Relaxed structures: Y2Se2Te

In Y2Se2Te, every Y atom was replaced by Sc or Bi. Each began in the structure of Y2Se2Te, and the atoms and the lattice relaxed within its symmetry.

Sc2Se2Te (I-4m2), relaxed in PBEsol (Quantum ESPRESSO):
{"group": "I-4m2", "cell": {"a": 4.081, "c": 16.755}, "sites": [["Sc", "2b", 0, 0, 0.5], ["Sc", "2d", 0, 0.5, 0.75], ["Se", "4f", 0, 0.5, 0.5903], ["Te", "2c", 0, 0.5, 0.25]]}

Bi2Se2Te (I-4m2), unstable to distortion according to a learned potential, relaxed in PBEsol (Quantum ESPRESSO):
{"group": "I-4m2", "cell": {"a": 4.381, "c": 18.454}, "sites": [["Bi", "2b", 0, 0, 0.5], ["Bi", "2d", 0, 0.5, 0.75], ["Se", "4f", 0, 0.5, 0.5935], ["Te", "2c", 0, 0.5, 0.25]]}

Sc2Se2Te (I-4m2), held on the lattice of Y2Se2Te, relaxed in PBEsol (Quantum ESPRESSO):
{"group": "I-4m2", "cell": {"a": 4.327, "c": 17.573}, "sites": [["Sc", "2b", 0, 0, 0.5], ["Sc", "2d", 0, 0.5, 0.75], ["Se", "4f", 0, 0.5, 0.587], ["Te", "2c", 0, 0.5, 0.25]]}
